Relaxed structures from a DFT study of amorphous W60N15O25; melt-quenched

They can include metastable forms, forms that only their symmetry keeps from distorting, and reference structures, such as a clean host or a free molecule. Many lattices were held, and may come from another functional. Learned potentials proposed many of the starting structures, and made any amorphous part.

A cell of the glass (21 N, 35 O and 84 W atoms), relaxed in PBEsol with its volume free:
140
Lattice="12.2551 0 0 0 12.2551 0 0 0 12.2551" pbc="T T T"
N 0.546 0.558 0.161
W 9.687 4.905 0.162
W 0.154 10.848 0.254
W 6.329 1.119 0.428
W 2.296 9.353 0.437
O 6.995 9.763 0.443
W 11.542 2.14 0.529
O 2.113 4.285 0.47
W 8.962 2.157 0.629
N 1.178 7.825 0.726
W 7.48 5.976 0.766
O 7.987 0.313 0.912
O 3.574 10.812 1.035
O 2.898 1.283 1.3
O 10.469 8.025 1.34
W 12.066 6.618 1.47
W 9.887 11.871 1.464
O 3.424 6.325 1.596
O 7.828 7.555 1.731
O 5.432 1.663 1.854
O 11.485 10.495 1.964
O 6.311 5 2.065
O 5.057 8.627 2.224
N 8.877 10.234 2.218
O 11.396 0.876 2.305
W 11.125 4.254 2.313
W 7.211 9.378 2.269
O 8.241 2.395 2.474
W 2.003 5.011 2.499
O 2.593 8.998 2.494
O 3.641 3.688 2.704
W 9.591 6.611 2.677
O 6.076 10.835 2.703
W 8.125 4.353 2.782
W 4.21 10.386 2.845
W 0.576 2.34 3.021
W 10.419 9.174 3.046
W 3.764 1.191 3.075
O 9.076 0.253 3.217
W 3.678 7.384 3.216
W 10.054 2.052 3.353
N 2.888 11.705 3.627
W 5.072 4.614 3.754
W 1.089 7.584 3.865
N 6.728 3.564 4.064
O 6.966 8.684 4.06
N 5.239 0.442 4.219
N 11.9 8.915 4.284
W 0.312 5.153 4.411
W 2.713 3.146 4.501
N 4.071 9.432 4.576
O 10.323 10.828 4.624
O 9.307 8.76 4.778
W 1.78 0.557 4.904
W 9.861 4.736 4.918
W 5.616 2.199 4.957
W 8 7.125 5.02
W 8.921 12.225 5.063
W 2.823 5.805 5.15
W 10.748 7.433 5.257
W 12.08 2.654 5.372
N 0.864 11.171 5.449
W 4.196 11.548 5.365
O 7.476 1.32 5.545
W 5.258 6.473 5.646
W 5.81 9.106 5.627
W 7.376 4.461 5.72
W 9.394 2.339 5.923
W 2.938 8.484 5.917
W 11.375 12.212 5.888
W 0.303 9.437 6.094
O 8.004 10.995 6.249
N 10.98 5.802 6.349
O 7.642 8.623 6.481
W 9.785 9.896 6.498
W 4.47 4.04 6.632
N 7.135 6.227 6.696
W 0.734 6.686 6.7
N 5.364 10.608 6.794
W 3.463 1.649 6.877
W 1.793 4.183 7.074
W 6.723 2.203 7.328
W 1.969 11.304 7.322
W 11.444 4.227 7.535
W 9.127 6.24 7.523
W 0.965 1.64 7.555
O 8.702 1.954 7.809
W 3.575 6.611 7.884
W 6.431 7.745 7.876
O 6.876 0.232 8.036
W 4.071 9.526 7.971
W 4.917 12.156 8.011
W 10.704 1.583 8.193
W 6.243 5.072 8.216
W 8.24 10.996 8.251
W 11.056 8.027 8.367
W 1.412 8.643 8.362
W 11.544 11.19 8.355
W 8.803 3.891 8.46
N 10.004 9.766 8.569
N 9.659 12.202 8.751
O 7.165 9.355 8.874
N 4.75 7.909 9.03
N 6.932 3.336 9.1
W 3.482 4.252 9.348
W 1.176 6.015 9.274
W 5.174 2.405 9.359
N 9.595 7.11 9.445
W 2.596 1.095 9.517
W 0.712 3.287 9.69
W 10.935 5.546 9.786
N 4.593 0.645 9.887
W 1.675 10.539 10.048
W 8.088 6.064 10.277
W 5.224 6.329 10.261
O 7.901 11.178 10.328
W 0.155 0.644 10.382
W 3.259 8.296 10.389
W 4.218 11.068 10.425
N 2.606 2.889 10.494
W 10.394 3.001 10.476
W 10.929 9.872 10.524
W 9.876 0.285 10.727
N 8.633 1.773 10.833
W 7.126 9.532 10.901
W 7.698 3.518 11.022
O 6.783 7.544 10.956
W 0.436 7.927 11.028
O 5.093 9.432 10.985
O 3.844 5.244 11.116
O 8.995 9.002 11.143
O 5.91 2.415 11.355
O 6.486 5.159 11.461
W 10.138 7.416 11.597
W 0.197 4.75 11.904
N 10.304 11.03 12.018
O 5.483 11.977 11.967
W 2.351 6.316 12.089
W 1.77 2.343 12.203
W 2.452 12.053 12.206

A cell of the glass (21 N, 35 O and 84 W atoms), relaxed in PBEsol with its volume free:
140
Lattice="12.2033 0 0 0 12.2033 0 0 0 12.2033" pbc="T T T"
N 5.375 9.772 0.087
N 9.295 3.638 0.403
W 11.558 0.014 0.516
N 12.111 4.106 0.482
W 7.731 12.102 0.521
O 4.73 3.37 0.61
W 5.202 1.378 0.751
W 2.908 2.675 0.824
W 1.606 7.866 0.814
W 9.361 7.674 0.919
O 9.624 11.426 0.919
O 2.447 4.68 1.001
O 7.049 4.304 1.295
W 11.472 6.064 1.303
O 3.57 8.448 1.274
O 4.979 5.914 1.378
W 7.893 2.474 1.463
W 11.53 9.098 1.463
W 10.764 2.972 1.628
O 7.678 6.741 1.598
W 8.843 5.053 1.829
W 5.84 10.797 1.891
W 1.45 10.74 1.985
W 3.465 0.217 2.244
W 0.836 1.258 2.253
O 6.093 2.104 2.331
W 0.939 3.993 2.325
O 2.388 6.745 2.287
W 9.69 0.693 2.43
W 8.922 10.1 2.368
O 1.025 8.704 2.549
N 7.056 9.343 2.619
W 3.725 5.351 2.689
W 3.668 9.76 2.756
W 7.062 0.647 3.34
W 0.821 6.65 3.43
W 7.487 7.594 3.441
O 10.876 9.391 3.375
O 4.855 3.954 3.516
W 10.212 7.358 3.465
W 11.534 11.419 3.508
W 2.981 2.986 3.704
W 10.784 4.732 3.745
N 0.966 2.507 3.915
N 2.039 4.949 3.901
O 4.438 6.528 3.915
O 3.766 1.141 3.956
O 6.875 5.844 4.049
W 8.851 3.053 4.063
O 3.014 8.51 4.165
N 1.05 10.536 4.24
N 8.863 1.085 4.309
W 4.66 11.572 4.545
W 11.321 1.875 4.57
W 6.535 3.98 4.642
W 6.904 10.063 4.56
O 6.244 1.945 4.76
W 4.821 8.223 4.931
W 9.183 11.492 5.018
W 8.622 5.734 5.138
N 0.407 7.737 5.09
W 0.7 4.172 5.191
W 11.593 9.512 5.426
W 9.041 8.61 5.538
W 2.703 10.032 5.478
O 3.723 3.181 5.595
W 0.99 12.105 5.559
W 11.27 6.389 5.893
O 1.874 1.458 6.232
N 5.381 6.999 6.336
N 5.036 0.242 6.444
W 5.277 2.238 6.468
W 10.278 3.771 6.549
O 2.862 6.946 6.557
N 11.2 1.974 6.656
O 0.815 5.547 6.693
O 8.8 0.314 6.819
W 1.479 8.146 6.805
W 10.873 0.02 6.941
W 5.257 10.455 6.854
W 7.745 3.877 6.977
W 5.438 5.181 7.02
W 6.886 8.094 7.01
W 2.527 3.049 7.141
W 3.215 0.242 7.291
O 11.942 8.98 7.415
W 8.088 10.689 7.38
N 6.99 1.997 7.528
O 3.499 4.713 7.503
W 4.016 8.28 7.536
W 9.11 6.339 7.612
N 8.965 8.636 7.567
W 0.965 10.648 7.621
O 11.051 6.813 7.91
W 11.92 5.05 8.281
O 1 3.57 8.384
W 10.474 9.963 8.389
W 5.905 0.362 8.482
W 8.595 1.479 8.649
O 2.448 1.623 8.619
N 2.292 9.148 8.555
W 11.517 2.132 8.71
W 6.097 3.162 8.998
W 6.933 5.959 9.051
N 6.453 7.87 9.074
O 3.514 7.073 9.237
W 9.534 3.86 9.27
W 4.211 5.292 9.283
W 5.961 9.788 9.278
W 3.43 10.663 9.321
W 1.199 0.26 9.486
W 8.384 8.586 9.52
N 0.032 10.686 9.499
O 4.204 3.347 9.611
O 8.87 5.615 9.662
O 10.482 8.552 9.89
W 8.147 11.408 10.045
W 10.751 12.071 9.97
W 3.845 1.407 10.149
N 12.131 5.864 10.092
N 11.002 3.126 10.413
W 2.182 8.207 10.411
W 6.908 1.626 10.909
O 6.52 3.568 10.993
O 6.778 6.137 11.141
N 2.213 2.248 11.214
O 4.261 5.288 11.174
W 11.786 7.571 11.182
W 5.332 11.568 11.184
W 9.517 1.944 11.409
N 8.514 8.113 11.408
W 0.667 10.277 11.354
W 10.043 9.802 11.513
W 0.22 2.257 11.584
W 1.036 5.503 11.717
O 2.615 6.759 11.651
W 7.263 9.591 11.942
W 2.312 0.186 11.961
W 3.383 9.872 12.094
W 5.81 5.014 12.154

A cell of the glass (21 N, 35 O and 84 W atoms), relaxed in PBEsol with its volume free:
140
Lattice="12.2874 0 0 0 12.2874 0 0 0 12.2874" pbc="T T T"
W 11.501 5.795 0.033
W 8.865 10.324 0.024
W 6.126 8.83 0.155
W 8.571 1.652 0.637
W 8.633 4.808 0.588
O 4.232 0.718 0.895
W 2.605 1.901 0.919
W 3.369 6.506 0.887
W 8.327 7.635 0.909
O 2.768 10.618 0.937
O 6.639 1.828 0.974
N 9.788 3.222 0.995
W 11.398 2.232 1.166
O 0.998 2.796 1.35
W 1.532 4.824 1.263
W 6.021 5.309 1.294
W 4.487 11.103 1.441
W 4.975 2.591 1.562
O 4.895 9.084 1.707
W 10.432 12.062 1.673
W 0.99 10.702 1.764
O 1.511 0.362 1.852
W 10.727 9.204 1.965
O 6.251 11.359 2.014
O 8.53 0.294 2.139
N 12.171 5.718 2.085
O 4.705 6.494 2.308
W 10.296 6.55 2.427
W 0.683 7.661 2.404
W 8.017 10.718 2.528
O 5.766 3.882 2.774
N 3.46 2.302 2.924
W 6.115 7.822 2.856
O 2.053 4.344 3.02
W 8.017 5.556 2.986
O 1.985 9.148 3.016
O 11.686 2.464 3.11
O 8.418 3.551 3.125
O 3.871 11.739 3.149
W 0.189 0.364 3.429
W 8.611 8.246 3.738
N 6.939 9.581 3.815
O 1.579 6.588 3.93
N 10.514 0.535 3.953
O 5.751 1.692 4.107
W 9.955 2.5 4.148
O 4.639 8.359 4.099
W 10.325 10.822 4.21
W 0.562 10.034 4.293
W 3.64 0.902 4.389
W 2.526 3.247 4.44
W 6.935 3.298 4.355
N 10.551 4.406 4.419
W 12.064 5.744 4.365
N 1.709 1.228 4.566
W 11.037 8.111 4.649
W 3.056 9.263 4.805
N 8.203 1.793 4.864
O 3.266 4.875 5.23
W 6.94 6.189 5.197
O 0.75 4.011 5.253
O 5.755 4.547 5.293
W 7.86 10.707 5.447
W 6.149 8.784 5.485
N 2.136 10.808 5.497
W 9.414 5.655 5.6
W 6.692 0.751 5.694
W 1.513 7.509 5.704
O 4.846 12.239 5.651
O 3.743 2.351 5.775
W 10.934 0.759 6.12
N 9.728 11.323 6.078
W 1.034 0.058 6.204
O 5.327 7.06 6.236
O 4.505 9.632 6.172
W 11.191 3.54 6.26
W 8.698 8.095 6.386
W 3.593 6.213 6.452
W 8.65 2.656 6.678
W 11.099 10.059 6.97
W 6.287 3.97 7.115
W 11.577 7.447 7.071
W 0.779 5.008 7.18
W 1.468 9.798 7.215
W 5.274 11.092 7.217
O 2.094 3.497 7.362
O 4.334 4.607 7.606
W 8.735 12.226 7.555
W 3.823 2.613 7.848
O 3.268 10.761 7.84
W 0.794 2.134 7.878
W 6.406 1.616 8.149
W 7.762 5.952 8.063
W 7.431 9.904 8.14
N 4.638 0.667 8.259
W 10.201 4.893 8.31
O 3.922 7.02 8.331
N 7.55 7.923 8.294
W 2.647 0.162 8.425
W 1.887 7.2 8.394
N 8.461 1.837 8.522
W 10.52 1.972 8.721
W 9.717 8.034 8.751
W 11.877 11.892 8.83
N 1.268 5.358 9.105
O 1.896 9.099 9.087
O 5.633 10.403 9.065
N 8.011 11.591 9.337
W 7.951 3.671 9.43
W 5.165 4.323 9.508
W 12.224 9.14 9.511
W 11.839 6.617 9.632
W 9.708 10.516 9.781
W 0.045 3.874 9.941
W 4.24 1.799 10.193
W 4.149 6.808 10.204
O 2.865 0.295 10.37
W 7.789 8.295 10.415
W 8.325 1.098 10.476
O 6.078 1.162 10.532
W 1.133 1.362 10.502
W 9.216 5.944 10.647
W 6.734 10.828 10.705
N 5.771 7.787 10.823
N 0.299 11.884 10.817
W 1.8 5.963 10.974
W 10.059 3.352 11.111
W 6.557 5.891 11.149
W 10.758 0.566 11.31
N 11.852 2.327 11.434
N 2.727 2.562 11.366
W 10.413 8.217 11.445
W 6.539 3.09 11.629
N 2.83 7.646 11.656
N 0.723 4.487 11.759
W 3.957 4.172 11.901
W 11.736 10.478 11.927
O 5.2 10.649 11.904
O 7.682 12.018 11.982
W 0.871 8.146 12.166
